Relaxed structures from a DFT study of interstitial H in amorphous In-Ga-Zn oxide (In:Ga:Zn = 1:1:2)

They can include metastable forms and reference structures, such as a clean host or a free molecule. Learned potentials proposed many of the starting structures, and made any amorphous part.

A periodic cell (Ga18In18O90Zn36), relaxed in r2SCAN:
162
Lattice="12.8108 0 0 0 12.8108 0 0 0 12.8108" pbc="T T T"
O 10.602 0.189 0.049
Ga 1.458 0.192 0.083
Zn 0.236 4.253 0.326
O 6.79 5.182 0.279
O 11.925 5.866 0.324
Ga 3.222 3.223 0.544
O 3.853 9.093 0.545
Zn 7.306 7.086 0.554
O 8.691 10.321 0.606
O 2.413 1.618 0.702
Ga 9.087 12.117 0.707
O 2.043 4.632 0.754
Zn 1.923 8.57 0.763
In 4.341 11.298 0.762
O 5.034 0.492 0.923
Ga 6.768 0.852 1.032
O 12.034 2.661 1.047
O 4.436 5.978 1.387
Ga 11.472 9.86 1.397
O 7.127 2.623 1.617
Ga 10.453 3.501 1.582
O 0.548 12.528 1.612
O 10.794 8.225 1.945
In 11.538 0.662 2.017
In 5.889 4.454 2.025
Ga 2.717 5.798 2.037
O 4.271 3.15 2.129
Zn 11.498 6.4 2.139
Zn 5.003 8.521 2.06
O 0.46 9.579 2.072
O 7.979 12.727 2.113
Zn 3.607 1.042 2.232
O 1.827 7.372 2.235
O 6.99 7.969 2.182
Zn 7.591 9.931 2.168
O 10.719 11.383 2.214
O 5.728 10.469 2.295
O 9.905 2 2.444
O 3.355 11.861 2.537
O 10.281 4.962 2.624
In 1.444 11.223 2.992
In 8.121 1.722 3.392
O 7.028 5.262 3.519
Ga 0.637 8.22 3.526
O 2.484 4.896 3.624
Zn 9.942 8.385 3.633
Zn 5.066 11.562 3.662
O 12.666 6.398 3.823
O 4.811 7.964 3.894
O 8.645 9.823 3.885
Zn 9.863 11.418 3.915
Zn 3.592 3.386 3.99
O 11.941 0.667 4.066
O 2.99 1.559 4.075
Zn 9.027 4.99 4.052
O 6.157 0.64 4.26
In 6.825 7.293 4.25
O 1.993 9.285 4.389
Ga 0.964 5.086 4.599
O 11.928 8.676 4.631
O 8.999 0.267 4.731
O 0.224 3.395 4.697
O 9.404 6.834 4.679
In 0.988 1.328 4.76
O 1.332 12.047 4.843
O 8.305 3.289 4.938
Ga 3.439 8.279 5.026
Zn 6.621 4.2 5.247
Zn 4.396 0.848 5.287
Zn 10.706 0.9 5.415
O 4.292 11.651 5.401
O 4.772 3.706 5.484
Ga 7.354 0.126 5.606
O 2.84 6.695 5.641
In 11.335 6.621 5.697
O 10.286 10.748 5.733
O 7.091 8.654 5.848
Ga 8.506 9.922 5.87
Zn 4.372 5.622 6.021
O 6.284 6.005 6.018
Ga 11.699 9.677 6.185
In 2.364 10.874 6.157
O 7.263 11.26 6.241
O 0.458 5.52 6.388
Zn 5.472 10.46 6.48
O 3.819 9.308 6.597
In 12.271 3.46 6.679
O 10.631 4.932 6.723
O 0.781 1.63 6.783
O 7.218 1.342 6.943
O 10.54 1.989 6.926
Zn 8.674 2.66 6.86
O 0.387 10.317 7.005
O 4.088 1.285 7.133
O 11.115 8.15 7.165
Zn 6.906 7.359 7.267
Zn 1.942 6.326 7.35
Zn 4.163 3.211 7.45
O 3.542 5.003 7.758
O 8.859 9.713 7.76
Zn 2.233 1.06 7.883
Zn 9.46 5.33 8.169
O 2.312 11.804 8.205
O 5.529 11.231 8.31
In 5.804 0.733 8.384
O 8.293 3.79 8.423
O 8.504 6.995 8.488
Ga 9.849 8.355 8.501
Zn 3.936 8.679 8.481
Zn 11.346 1.41 8.619
Ga 0.506 11.303 8.552
O 12.44 3.15 8.737
O 2.321 7.629 8.675
O 5.568 7.61 8.682
In 7.591 10.829 8.919
O 5.4 2.802 8.986
O 12.081 12.538 9.023
Zn 4.486 5.956 9.113
O 2.492 2.085 9.485
Zn 3.921 11.521 9.451
Ga 6.824 3.749 9.589
O 7.413 12.77 9.581
In 12.344 4.815 9.887
O 10.265 5.098 10.101
O 4.693 0.33 10.247
O 6.172 5.383 10.157
O 0.172 6.669 10.22
In 7.158 7.318 10.216
O 10.547 8.445 10.177
O 3.732 9.666 10.249
O 0.349 10.405 10.17
Zn 0.866 2.117 10.318
Zn 9.454 3.33 10.289
O 7.586 9.341 10.348
O 10.387 1.672 10.368
Ga 1.934 7.162 10.42
Zn 4.102 2.22 10.506
O 9.643 11.405 10.62
Zn 8.909 0.459 10.723
O 3.413 6.181 10.772
O 7.675 2.867 10.947
Zn 12.339 8.625 10.902
In 11.64 11.808 11.075
Zn 2.014 10.247 11.159
Zn 6.223 12.404 11.222
O 12.785 3.459 11.386
O 0.241 0.6 11.557
In 9.309 9.51 11.586
O 1.421 8.43 11.728
Ga 4.87 9.164 11.689
O 5.814 7.602 11.898
Zn 11.488 1.943 12.041
O 4.363 3.49 11.96
O 8.663 7.285 11.981
O 5.646 10.774 12.032
In 4.901 5.586 12.066
In 10.18 5.904 12.073
O 7.727 0.259 12.352
O 11.472 9.935 12.36
O 2.518 11.58 12.418
Zn 7.773 3.523 12.722
O 9.681 3.932 12.73
